Relaxed crystal structures

Nd2MgSnO6 (P21/c), relaxed in r2SCAN+rVV10:
{"group": "P2_1/c", "cell": {"a": 5.523, "b": 5.729, "c": 9.632, "beta": 124.69}, "sites": [["Nd", "4e", 0.234, 0.0557, 0.7495], ["Mg", "2a", 0, 0, 0], ["Sn", "2d", 0.5, 0, 0.5], ["O", "4e", 0.1495, 0.2007, 0.4476], ["O", "4e", 0.247, 0.7042, 0.4461], ["O", "4e", 0.3517, 0.0335, 0.2509]]}
